Relaxed structures from a DFT study of one He atom in organosilicate glass (SiCOH) with one methyl group to each Si (modelled as Si22C22O33H66)

They can include metastable forms, forms that only their symmetry keeps from distorting, and reference structures, such as a clean host or a free molecule. Many lattices were held, and may come from another functional. Learned potentials proposed many of the starting structures, and made any amorphous part.

A cell of the film with one added He (22 C, 66 H, 1 He, 33 O and 22 Si atoms), relaxed in r2SCAN+rVV10:
144
Lattice="11.0894 -0.0019 -0.0105 -0.0254 12.0279 0.3979 -0.02 0.3939 12.4046" pbc="T T T"
Si 4.722 3.518 0.131
C 5.825 2.045 0.176
H 0.963 1.763 0.252
O 1.326 7.102 0.311
C 0.786 2.836 0.375
O 5.556 4.842 0.602
H 10.832 2.962 0.662
O 6.16 7.362 0.977
Si 6.357 8.99 1.102
H 6.19 1.866 1.192
O 3.479 3.319 1.162
O 3.682 6.583 1.266
Si 5.229 6.149 1.521
H 3.975 9.483 1.451
Si 1.938 3.495 1.647
Si 2.103 6.583 1.649
H 8.931 2.5 1.878
H 9.392 4.212 1.855
H 10.065 7.131 1.906
O 7.742 9.251 1.936
O 1.632 5.063 1.983
C 4.897 9.706 2
H 4.981 10.794 2.091
H 10.591 12.048 2.115
H 7.714 3.747 2.17
H 8.531 6.309 2.211
H 0.851 10.915 2.211
C 8.759 3.473 2.354
H 0.955 0.424 2.702
C 9.29 6.958 2.656
H 2.017 8.723 2.849
C 0.268 11.638 2.793
H 7.452 12.044 2.875
O 1.775 2.68 3.043
H 4.798 9.292 3.01
C 1.794 7.68 3.092
Si 8.54 8.553 3.17
C 5.48 5.773 3.307
H 6.094 0.562 3.449
H 9.74 6.424 3.496
H 0.763 7.637 3.453
H 4.858 4.915 3.59
H 6.515 5.536 3.568
O 9.71 9.544 3.665
H 5.178 6.624 3.927
H 2.452 7.395 3.922
C 6.974 11.977 3.859
H 6.671 10.934 3.999
Si 9.111 3.37 4.161
Si 10.556 10.81 4.217
O 10.707 3.285 4.441
O 7.456 8.329 4.373
Si 1.184 2.903 4.549
Si 8.146 0.485 4.799
O 8.348 2.089 4.781
O 8.537 4.685 4.923
H 2.093 5.169 4.871
H 4.384 1.458 4.999
O 9.575 11.816 5.026
H 3.81 11.858 4.977
O 1.337 1.485 5.328
O 0.58 10.253 5.272
C 4.004 0.518 5.416
C 2.147 4.22 5.414
H 3.202 3.934 5.484
H 10.36 7.349 5.58
H 0.088 5.789 5.747
Si 7.335 8.166 5.986
H 4.895 8.045 6.143
C 10.416 6.434 6.18
H 5.46 9.73 6.215
Si 2.432 0.807 6.329
He 6.032 3.408 6.323
Si 8.8 5.546 6.276
H 1.788 4.378 6.437
O 7.57 6.612 6.415
H 1.749 7.877 6.356
H 4.767 12.13 6.449
C 5.67 8.706 6.544
O 8.518 9.076 6.635
O 7.479 12.117 6.636
Si 0.937 10.139 6.854
C 1.936 8.617 7.139
H 3.005 8.849 7.141
H 10.758 6.712 7.181
O 1.788 11.449 7.308
O 8.768 4.534 7.547
O 2.709 1.804 7.589
H 5.598 8.68 7.637
O 10.664 10.119 7.734
H 3.241 6.116 7.923
H 4.602 4.993 8.04
Si 9.189 9.547 8.027
O 9 1.202 8.113
H 1.678 8.163 8.099
Si 7.773 12.176 8.231
H 5.843 1.542 8.317
C 3.972 5.681 8.613
C 6.254 0.612 8.723
O 8.271 10.693 8.711
O 0.381 1.803 8.793
Si 1.96 2.085 9.011
H 4.61 6.489 8.983
O 9.245 8.292 9.034
H 5.463 11.864 9.02
Si 8.874 4.614 9.171
Si 9.948 1.726 9.326
O 2.145 3.654 9.392
O 9.932 5.796 9.547
H 6.506 4.175 9.638
H 6.83 5.908 9.558
O 9.456 3.216 9.746
H 3.306 8.657 9.694
H 6.437 0.759 9.793
C 7.227 4.951 9.913
Si 3.103 4.819 9.989
Si 9.956 7.316 10.117
C 2.689 0.969 10.285
O 0.427 7.77 10.254
H 3.769 1.137 10.358
H 2.505 11.955 10.38
C 9.829 0.6 10.784
O 2.186 5.865 10.836
C 3.097 8.588 10.765
H 10.126 11.615 10.916
O 4.149 4.12 11.022
H 7.274 4.993 11.005
Si 1.737 7.402 11.139
H 2.838 9.591 11.122
H 8.801 0.534 11.157
H 5.61 10.088 11.25
H 2.254 1.109 11.278
H 4.013 8.275 11.277
H 7.347 9.74 11.253
H 10.457 0.955 11.606
H 8.011 7.264 11.624
C 9.09 7.405 11.727
H 0.898 3.719 11.809
C 6.528 10.163 11.842
H 6.674 2.579 11.929
H 6.741 11.229 11.981
H 9.259 8.362 12.23
H 5.268 1.542 12.253
H 9.466 6.614 12.383

A cell of the film with one added He (22 C, 66 H, 1 He, 33 O and 22 Si atoms), relaxed in r2SCAN+rVV10:
144
Lattice="11.0894 -0.0019 -0.0105 -0.0254 12.0279 0.3979 -0.02 0.3939 12.4046" pbc="T T T"
Si 4.734 3.53 0.146
C 5.847 2.065 0.164
H 1.018 1.73 0.3
O 1.294 7.047 0.332
C 0.833 2.802 0.422
O 5.566 4.859 0.606
He 10.778 9.512 0.623
H 10.878 2.922 0.708
O 6.141 7.383 0.979
Si 6.35 9.011 1.07
H 6.224 1.881 1.175
O 3.52 3.313 1.21
O 3.672 6.58 1.267
H 3.973 9.578 1.331
Si 5.223 6.164 1.524
Si 1.976 3.475 1.694
Si 2.097 6.562 1.667
H 9.399 4.22 1.832
H 8.939 2.507 1.851
H 10.042 7.142 1.878
O 7.721 9.274 1.927
C 4.879 9.766 1.918
O 1.654 5.04 2.029
H 4.995 10.85 2.022
H 7.722 3.753 2.146
H 10.68 11.995 2.09
H 8.508 6.325 2.203
C 8.767 3.479 2.329
H 0.991 10.943 2.316
C 9.272 6.976 2.636
H 0.945 0.469 2.77
H 1.992 8.72 2.827
C 0.326 11.643 2.833
H 4.726 9.349 2.921
H 7.439 12.054 2.867
O 1.823 2.667 3.095
C 1.785 7.679 3.094
Si 8.529 8.574 3.154
C 5.476 5.79 3.31
H 6.09 0.577 3.45
H 9.728 6.446 3.475
H 0.757 7.63 3.462
H 4.85 4.934 3.595
H 6.511 5.546 3.569
O 9.709 9.562 3.634
H 5.181 6.643 3.931
H 2.452 7.42 3.924
C 6.968 11.988 3.854
H 6.66 10.947 3.995
Si 9.118 3.378 4.137
Si 10.561 10.808 4.222
O 10.714 3.294 4.417
O 7.457 8.354 4.369
Si 1.185 2.904 4.58
Si 8.147 0.495 4.786
O 8.355 2.099 4.761
H 4.313 1.454 4.922
O 8.541 4.695 4.893
H 2.1 5.167 4.914
H 3.755 11.839 4.948
O 9.573 11.82 5.014
O 0.553 10.225 5.295
C 3.968 0.514 5.371
O 1.304 1.49 5.374
C 2.131 4.221 5.464
H 3.183 3.926 5.562
H 10.355 7.365 5.568
H 0.092 5.809 5.726
Si 7.338 8.175 5.98
H 4.896 8.059 6.143
Si 8.802 5.551 6.25
C 10.415 6.446 6.161
Si 2.424 0.793 6.334
H 5.466 9.74 6.252
O 7.572 6.617 6.393
H 1.752 7.865 6.371
H 4.761 12.149 6.379
H 1.748 4.387 6.476
C 5.676 8.708 6.554
O 8.521 9.08 6.638
O 7.484 12.138 6.628
Si 0.925 10.123 6.874
H 10.752 6.719 7.165
C 1.924 8.6 7.163
H 2.991 8.835 7.186
O 1.788 11.431 7.31
O 8.772 4.528 7.513
O 2.74 1.773 7.599
H 5.611 8.655 7.647
O 10.658 10.113 7.763
H 3.254 6.098 7.918
Si 9.174 9.553 8.038
O 9.04 1.195 8.099
H 4.631 4.999 8.076
H 1.652 8.136 8.116
Si 7.787 12.198 8.222
H 5.87 1.59 8.269
C 3.977 5.681 8.629
C 6.278 0.673 8.709
O 8.253 10.707 8.705
O 0.426 1.746 8.82
Si 2 2.063 9.023
H 4.592 6.505 9.003
H 5.48 11.927 9.034
Si 8.887 4.599 9.137
O 9.203 8.307 9.057
Si 9.98 1.714 9.321
O 2.16 3.639 9.386
H 6.794 5.814 9.528
O 9.914 5.807 9.509
H 6.542 4.069 9.618
O 9.518 3.221 9.708
H 3.259 8.676 9.733
H 6.463 0.858 9.772
C 7.231 4.876 9.886
Si 3.091 4.821 9.994
Si 9.908 7.31 10.124
C 2.768 0.981 10.305
O 0.37 7.779 10.297
H 3.843 1.184 10.365
H 2.616 11.959 10.416
C 9.817 0.614 10.793
O 2.142 5.865 10.807
C 3.04 8.596 10.802
H 10.084 11.617 10.942
H 7.281 4.926 10.979
O 4.122 4.141 11.055
H 8.786 0.585 11.164
Si 1.692 7.39 11.156
H 2.761 9.592 11.163
H 7.379 9.701 11.227
H 5.643 10.053 11.192
H 2.34 1.122 11.301
H 3.955 8.293 11.321
H 10.454 0.962 11.612
H 7.928 7.176 11.568
C 9 7.338 11.711
C 6.554 10.141 11.795
H 6.688 2.608 11.908
H 0.942 3.686 11.856
H 6.767 11.211 11.907
H 5.292 1.56 12.242
H 9.126 8.285 12.241
H 9.37 6.54 12.362

A cell of the film with one added He (22 C, 66 H, 1 He, 33 O and 22 Si atoms), relaxed in r2SCAN+rVV10:
144
Lattice="11.0894 -0.0019 -0.0105 -0.0254 12.0279 0.3979 -0.02 0.3939 12.4046" pbc="T T T"
Si 4.73 3.523 0.128
H 1.055 1.756 0.169
C 5.85 2.062 0.179
O 1.319 7.087 0.311
C 0.801 2.801 0.374
O 5.555 4.854 0.592
H 10.855 2.822 0.711
O 6.139 7.375 0.971
Si 6.332 9.004 1.092
H 6.229 1.901 1.193
O 3.491 3.316 1.161
O 3.67 6.574 1.281
H 3.947 9.502 1.424
Si 5.222 6.155 1.519
Si 1.946 3.475 1.644
Si 2.089 6.564 1.653
H 8.912 2.516 1.843
H 9.418 4.216 1.817
H 10.035 7.16 1.891
O 7.708 9.267 1.942
O 1.621 5.04 1.976
C 4.867 9.723 1.978
H 7.729 3.795 2.134
H 4.952 10.81 2.073
H 10.587 12.048 2.097
H 8.503 6.329 2.188
H 0.833 10.897 2.183
C 8.767 3.494 2.317
C 9.26 6.975 2.64
H 0.962 0.405 2.674
H 1.976 8.704 2.848
C 0.263 11.627 2.769
H 7.422 12.023 2.885
O 1.795 2.663 3.045
H 4.761 9.307 2.987
C 1.764 7.659 3.093
Si 8.511 8.565 3.17
C 5.489 5.776 3.302
H 6.082 0.567 3.468
H 9.713 6.434 3.473
H 0.734 7.605 3.453
H 4.882 4.907 3.585
H 6.53 5.554 3.557
O 9.685 9.553 3.662
H 5.178 6.621 3.927
H 2.424 7.385 3.924
C 6.957 11.975 3.876
H 6.648 10.937 4.037
Si 9.116 3.385 4.126
Si 10.549 10.813 4.2
O 10.711 3.288 4.408
O 7.435 8.339 4.381
Si 1.185 2.901 4.54
O 8.344 2.108 4.742
Si 8.151 0.502 4.788
O 8.545 4.7 4.89
H 2.101 5.166 4.863
O 9.579 11.838 5.002
H 3.824 11.929 4.981
H 4.395 1.512 5.064
O 1.322 1.491 5.337
O 0.571 10.252 5.253
C 4.005 0.561 5.445
C 2.139 4.22 5.412
H 3.192 3.929 5.503
H 10.352 7.378 5.552
H 0.097 5.825 5.697
Si 7.328 8.165 5.994
C 10.422 6.457 6.142
Si 8.815 5.554 6.246
H 4.891 8.022 6.202
Si 2.416 0.815 6.341
H 1.747 7.872 6.343
H 5.442 9.712 6.265
H 1.762 4.384 6.427
O 7.579 6.61 6.408
H 4.756 12.15 6.476
C 5.67 8.689 6.584
O 8.507 9.082 6.64
O 7.513 12.159 6.643
Si 0.93 10.138 6.836
H 10.768 6.728 7.144
C 1.924 8.613 7.128
H 2.992 8.847 7.14
O 1.792 11.439 7.289
O 8.804 4.529 7.507
O 2.66 1.795 7.619
H 5.625 8.658 7.679
O 10.656 10.134 7.712
H 3.181 6.024 7.89
H 4.543 4.904 8.026
Si 9.185 9.564 8.024
O 9.047 1.206 8.144
H 1.659 8.159 8.086
Si 7.803 12.206 8.238
H 5.891 1.601 8.3
C 3.918 5.607 8.586
C 6.287 0.669 8.719
O 8.269 10.711 8.709
H 4.559 6.426 8.927
O 0.423 1.617 8.993
O 9.249 8.324 9.046
H 5.484 11.932 9.018
Si 1.988 2.017 9.088
Si 8.917 4.614 9.131
Si 9.953 1.706 9.401
O 2.102 3.596 9.46
H 6.824 5.83 9.514
O 9.938 5.826 9.5
H 6.566 4.087 9.604
O 9.569 3.251 9.71
H 3.326 8.613 9.695
H 6.464 0.824 9.789
C 7.258 4.891 9.875
Si 3.072 4.781 9.998
Si 9.961 7.329 10.108
C 2.886 0.96 10.306
O 0.434 7.772 10.254
H 3.938 1.256 10.352
He 0.688 10.674 10.409
H 2.82 11.943 10.38
O 2.167 5.844 10.837
C 3.118 8.549 10.768
C 9.616 0.687 10.903
O 4.151 4.117 11.021
H 7.303 4.942 10.967
Si 1.737 7.386 11.141
H 2.88 9.557 11.123
H 9.628 11.645 11.073
H 7.304 9.694 11.229
H 8.623 0.908 11.312
H 2.469 1.024 11.316
H 4.029 8.22 11.278
H 5.588 10.135 11.252
H 8.012 7.227 11.605
H 10.348 0.894 11.689
C 9.088 7.387 11.716
H 0.832 3.753 11.839
C 6.519 10.165 11.828
H 6.69 2.605 11.921
H 6.793 11.218 11.955
H 9.234 8.345 12.225
H 5.306 1.547 12.271
H 9.475 6.6 12.369

A cell of the film with one added He (22 C, 66 H, 1 He, 33 O and 22 Si atoms), relaxed in r2SCAN+rVV10:
144
Lattice="11.0894 -0.0019 -0.0105 -0.0254 12.0279 0.3979 -0.02 0.3939 12.4046" pbc="T T T"
Si 4.718 3.515 0.13
C 5.816 2.039 0.176
H 0.957 1.775 0.255
O 1.338 7.113 0.303
C 0.78 2.848 0.377
O 5.559 4.835 0.598
H 10.827 2.975 0.665
O 6.176 7.349 0.969
Si 6.373 8.976 1.094
H 6.175 1.852 1.193
O 3.474 3.332 1.161
O 3.691 6.586 1.261
H 3.993 9.491 1.445
Si 5.236 6.145 1.515
Si 1.933 3.509 1.647
Si 2.112 6.594 1.643
He 3.328 0.487 1.731
H 8.924 2.491 1.887
H 9.379 4.204 1.862
H 10.073 7.12 1.913
O 7.757 9.24 1.931
O 1.632 5.078 1.982
C 4.918 9.694 1.996
H 5.019 10.778 2.099
H 10.545 12.046 2.117
H 7.703 3.735 2.178
H 8.538 6.299 2.216
H 0.833 10.946 2.204
C 8.749 3.464 2.362
H 0.905 0.454 2.697
C 9.296 6.947 2.662
H 2.028 8.738 2.839
C 0.236 11.654 2.79
H 7.446 12.043 2.881
O 1.768 2.695 3.044
H 4.814 9.271 3.002
C 1.803 7.695 3.083
Si 8.546 8.544 3.172
C 5.485 5.771 3.302
H 0.772 7.654 3.443
H 6.085 0.559 3.452
H 9.745 6.413 3.502
H 4.864 4.912 3.585
H 6.521 5.536 3.564
O 9.715 9.534 3.669
H 5.182 6.623 3.921
H 2.46 7.411 3.914
C 6.966 11.974 3.864
H 6.663 10.932 4.003
Si 9.103 3.365 4.17
Si 10.548 10.811 4.219
O 10.699 3.283 4.447
O 7.457 8.326 4.372
Si 1.179 2.909 4.551
Si 8.136 0.48 4.806
O 8.341 2.084 4.793
O 8.527 4.68 4.931
H 2.084 5.177 4.876
H 4.391 1.466 5.014
O 9.561 11.806 5.034
H 3.815 11.871 4.978
O 1.338 1.49 5.326
O 0.582 10.264 5.267
C 4.006 0.525 5.423
C 2.138 4.227 5.418
H 3.194 3.941 5.487
H 10.353 7.346 5.581
H 0.08 5.786 5.749
Si 7.332 8.167 5.985
H 4.891 8.049 6.137
C 10.409 6.432 6.182
H 5.458 9.733 6.209
Si 2.43 0.812 6.33
Si 8.792 5.545 6.28
H 1.742 7.88 6.348
H 1.78 4.384 6.441
O 7.563 6.613 6.416
C 5.667 8.71 6.539
H 4.763 12.13 6.458
O 8.514 9.075 6.637
O 7.467 12.113 6.643
Si 0.935 10.144 6.85
C 1.932 8.62 7.131
H 3.001 8.85 7.132
H 10.752 6.71 7.183
O 1.786 11.452 7.307
O 2.703 1.807 7.592
O 8.757 4.537 7.554
H 5.593 8.684 7.632
O 10.661 10.123 7.728
H 3.246 6.1 7.911
H 4.603 4.971 8.035
Si 9.188 9.547 8.027
O 8.993 1.201 8.117
H 1.675 8.165 8.092
Si 7.767 12.173 8.237
H 5.842 1.543 8.315
C 3.976 5.665 8.604
C 6.249 0.613 8.728
O 8.269 10.691 8.714
O 0.373 1.804 8.793
Si 1.952 2.086 9.013
H 4.617 6.474 8.968
O 9.25 8.293 9.035
H 5.454 11.868 9.026
Si 8.873 4.62 9.178
Si 9.941 1.727 9.329
O 2.138 3.654 9.397
O 9.939 5.797 9.546
H 6.839 5.925 9.576
O 9.45 3.218 9.75
H 6.505 4.193 9.655
H 3.317 8.656 9.68
H 6.429 0.766 9.797
C 7.232 4.965 9.928
Si 3.104 4.816 9.986
Si 9.965 7.318 10.116
O 0.437 7.773 10.246
C 2.678 0.967 10.288
H 3.757 1.134 10.365
H 2.494 11.954 10.381
C 9.824 0.603 10.788
O 2.194 5.87 10.831
C 3.109 8.591 10.752
H 10.12 11.618 10.922
O 4.149 4.116 11.019
H 7.283 5.005 11.02
Si 1.748 7.407 11.131
H 2.853 9.595 11.107
H 8.796 0.538 11.162
H 7.365 9.73 11.246
H 5.627 10.075 11.243
H 2.24 1.107 11.28
H 4.024 8.276 11.264
H 10.453 0.959 11.61
H 8.028 7.265 11.633
C 9.108 7.406 11.73
H 0.891 3.73 11.81
C 6.545 10.151 11.835
H 6.67 2.582 11.936
H 6.755 11.218 11.975
H 5.265 1.537 12.241
H 9.28 8.363 12.233
H 9.487 6.615 12.383

A cell of the film with one added He (22 C, 66 H, 1 He, 33 O and 22 Si atoms), relaxed in r2SCAN+rVV10:
144
Lattice="11.0894 -0.0019 -0.0105 -0.0254 12.0279 0.3979 -0.02 0.3939 12.4046" pbc="T T T"
Si 4.68 3.471 0.198
H 0.903 1.784 0.266
C 5.775 1.996 0.279
C 0.77 2.868 0.338
O 1.34 7.124 0.284
H 10.807 3.054 0.555
O 5.523 4.805 0.619
O 6.147 7.341 0.879
Si 6.354 8.969 1.016
O 3.438 3.311 1.24
H 6.148 1.842 1.296
O 3.677 6.579 1.268
H 3.969 9.504 1.308
Si 5.229 6.15 1.492
Si 2.096 6.602 1.635
H 10.693 0.053 1.694
Si 1.877 3.517 1.655
H 9.007 2.538 1.906
H 9.471 4.249 1.933
O 7.717 9.23 1.886
C 4.881 9.698 1.883
O 1.594 5.093 1.972
H 10.056 7.117 1.961
H 4.988 10.782 1.996
H 7.774 3.785 2.13
H 8.5 6.327 2.224
H 0.891 10.909 2.214
C 8.804 3.507 2.379
H 1.019 0.415 2.71
C 9.253 6.968 2.688
H 2.025 8.751 2.819
C 0.318 11.648 2.785
H 7.409 12.008 2.839
H 4.747 9.272 2.885
O 1.627 2.708 3.04
C 1.787 7.712 3.067
Si 8.518 8.587 3.146
C 5.538 5.849 3.28
H 6.051 0.517 3.416
H 0.754 7.684 3.421
H 6.564 5.545 3.507
H 9.666 6.437 3.548
H 4.869 5.058 3.642
O 9.696 9.594 3.589
C 6.936 11.94 3.825
H 5.336 6.752 3.863
H 2.436 7.424 3.903
H 6.642 10.896 3.972
Si 9.05 3.373 4.203
Si 10.548 10.836 4.185
O 7.446 8.429 4.369
Si 1.111 2.896 4.576
O 10.627 3.262 4.566
Si 8.104 0.474 4.756
O 8.241 2.086 4.751
H 4.344 1.485 4.921
H 1.994 5.166 4.883
H 3.811 11.864 4.926
O 8.446 4.675 4.963
O 9.557 11.861 4.962
O 1.317 1.466 5.321
O 0.527 10.253 5.269
C 3.999 0.538 5.355
H 3.163 3.944 5.401
C 2.1 4.211 5.407
H 10.352 7.236 5.543
He 4.002 6.387 5.812
H 0.012 5.681 5.945
Si 7.333 8.244 5.98
H 4.898 8.499 5.953
C 10.333 6.393 6.242
Si 2.439 0.796 6.296
Si 8.685 5.563 6.304
H 1.653 7.838 6.341
O 7.483 6.669 6.367
H 4.785 12.18 6.377
H 1.81 4.349 6.454
H 5.706 9.992 6.462
C 5.718 8.901 6.555
O 8.577 9.063 6.64
O 7.468 12.076 6.599
Si 0.931 10.132 6.839
H 2.978 8.791 7.033
C 1.905 8.589 7.095
H 10.611 6.774 7.228
O 1.821 11.424 7.27
O 2.732 1.784 7.56
O 8.571 4.588 7.599
H 5.53 8.641 7.603
O 10.687 10.136 7.765
O 9.012 1.205 8.034
H 3.352 6.16 8.038
Si 9.21 9.555 8.042
H 4.678 4.992 8.114
H 1.689 8.161 8.079
Si 7.777 12.177 8.19
H 5.874 1.581 8.257
C 6.27 0.651 8.682
O 0.383 1.849 8.707
C 4.061 5.669 8.713
O 8.271 10.703 8.696
Si 1.964 2.089 8.966
H 5.463 11.915 8.996
H 4.715 6.441 9.13
O 9.252 8.317 9.072
Si 9.956 1.733 9.25
Si 8.815 4.62 9.209
O 2.177 3.654 9.35
O 9.895 5.796 9.534
H 3.351 8.58 9.65
H 6.458 0.818 9.748
O 9.441 3.207 9.694
H 6.489 4.166 9.85
H 6.822 5.899 9.862
Si 3.127 4.783 10.025
C 7.241 4.918 10.107
Si 9.971 7.309 10.12
O 0.454 7.728 10.215
C 2.635 0.959 10.261
H 3.72 1.084 10.344
H 2.41 11.949 10.369
C 9.873 0.583 10.691
C 3.122 8.554 10.719
H 10.221 11.619 10.812
O 2.2 5.832 10.859
H 2.852 9.569 11.029
H 8.846 0.46 11.052
O 4.102 4.027 11.086
Si 1.758 7.38 11.117
H 5.672 10.039 11.137
H 2.197 1.133 11.248
H 7.39 4.886 11.191
H 7.411 9.711 11.201
H 4.029 8.266 11.26
H 10.474 0.955 11.526
H 8.082 7.25 11.704
H 0.96 3.706 11.765
C 9.164 7.398 11.76
C 6.569 10.132 11.758
H 6.765 11.203 11.89
H 6.62 2.509 12.022
H 9.35 8.358 12.251
H 5.214 1.486 12.383
H 9.574 6.613 12.402

A cell of the film with one added He (22 C, 66 H, 1 He, 33 O and 22 Si atoms), relaxed in r2SCAN+rVV10:
144
Lattice="11.0894 -0.0019 -0.0105 -0.0254 12.0279 0.3979 -0.02 0.3939 12.4046" pbc="T T T"
H 0.606 1.932 0.119
H 5.132 1.118 0.218
C 0.548 3.024 0.156
Si 4.509 3.488 0.171
H 10.589 3.291 0.293
C 5.627 2.06 0.478
O 5.257 4.894 0.511
O 6.038 7.336 0.957
O 3.193 3.38 1.121
Si 6.251 8.964 1.051
H 3.856 9.568 1.194
H 5.918 2.006 1.531
Si 1.631 3.638 1.507
Si 5.158 6.119 1.579
Si 2.014 6.713 1.597
O 3.624 6.627 1.7
O 1.381 5.225 1.796
C 4.749 9.758 1.801
H 4.885 10.842 1.879
O 7.55 9.241 2.004
H 9.332 2.535 2.092
H 9.572 4.29 2.135
H 9.833 7.065 2.09
H 10.562 12.019 2.06
H 7.934 3.611 2.189
H 0.807 10.87 2.201
H 8.262 6.329 2.381
C 8.964 3.47 2.53
H 0.423 8.328 2.564
H 0.913 0.394 2.664
C 9.036 6.959 2.826
H 4.56 9.372 2.809
C 0.223 11.61 2.758
O 1.323 2.837 2.886
C 1.374 7.882 2.862
H 7.423 12.035 2.88
H 2.086 8.698 3.019
C 5.706 5.573 3.248
H 6.686 5.094 3.26
Si 8.354 8.607 3.261
H 6.065 0.59 3.424
H 4.979 4.848 3.635
O 9.562 9.606 3.638
H 9.445 6.432 3.689
H 1.216 7.394 3.828
C 6.924 11.977 3.853
H 5.752 6.407 3.955
H 6.584 10.946 3.986
Si 10.476 10.825 4.188
Si 9.085 3.344 4.367
Si 1.112 2.922 4.5
O 7.309 8.507 4.518
He 3.73 7.497 4.655
Si 8.083 0.466 4.81
O 10.641 3.209 4.81
H 1.992 5.21 4.76
O 8.212 2.078 4.865
H 3.985 11.869 4.942
O 9.546 11.885 4.99
H 4.555 1.447 5.05
O 1.494 1.467 5.115
H 3.243 3.999 5.075
O 8.471 4.644 5.115
C 2.184 4.239 5.227
O 0.47 10.224 5.246
C 4.129 0.503 5.409
H 10.473 7.068 5.565
Si 7.343 8.261 6.127
Si 2.502 0.803 6.208
H 0.055 5.562 6.228
H 2.027 4.332 6.307
H 1.673 7.851 6.281
Si 8.713 5.558 6.436
C 10.387 6.334 6.374
O 7.533 6.68 6.445
H 5.479 9.815 6.536
H 4.837 12.083 6.482
O 7.462 12.009 6.641
H 4.984 8.112 6.705
O 8.645 9.058 6.699
Si 0.947 10.138 6.795
H 3.019 8.842 6.867
C 5.782 8.832 6.908
C 1.959 8.615 7.008
O 1.828 11.452 7.166
H 10.626 6.843 7.31
O 2.694 1.812 7.473
O 8.544 4.631 7.759
O 10.758 10.138 7.797
H 3.555 5.956 7.852
H 4.777 4.692 8.037
H 1.82 8.196 8.007
H 5.901 8.899 7.996
O 8.903 1.252 8.09
Si 9.285 9.558 8.096
Si 7.752 12.137 8.234
H 5.764 1.42 8.288
O 0.32 1.876 8.59
C 4.207 5.455 8.578
C 6.207 0.511 8.712
O 8.344 10.702 8.751
Si 1.901 2.097 8.869
H 4.918 6.192 8.962
H 5.447 11.732 9.012
O 9.339 8.323 9.135
Si 9.937 1.743 9.246
O 2.128 3.659 9.262
Si 8.856 4.642 9.355
H 3.628 8.402 9.401
O 9.969 5.798 9.652
H 6.374 0.684 9.78
O 9.469 3.203 9.782
Si 3.185 4.704 9.914
H 6.547 4.241 10.103
O 0.621 7.724 10.091
C 2.529 0.96 10.181
H 6.936 5.963 10.154
Si 10.128 7.334 10.156
H 3.619 1.025 10.257
C 7.337 4.961 10.339
H 2.237 11.955 10.326
C 3.356 8.505 10.455
C 9.95 0.536 10.643
H 3.111 9.556 10.642
O 2.365 5.84 10.744
H 10.266 11.582 10.694
Si 1.965 7.404 10.948
O 4.08 3.88 11
H 8.948 0.406 11.066
H 4.237 8.25 11.057
H 5.745 10.041 11.121
H 2.11 1.191 11.166
H 7.439 9.552 11.289
H 7.544 4.889 11.413
H 10.611 0.859 11.452
H 0.832 3.812 11.586
C 6.611 10.062 11.79
H 8.393 7.337 11.914
C 9.475 7.498 11.863
H 6.904 11.111 11.914
H 6.52 2.536 12.283
H 9.695 8.482 12.291
H 9.952 6.742 12.494
O 1.602 7.645 12.515
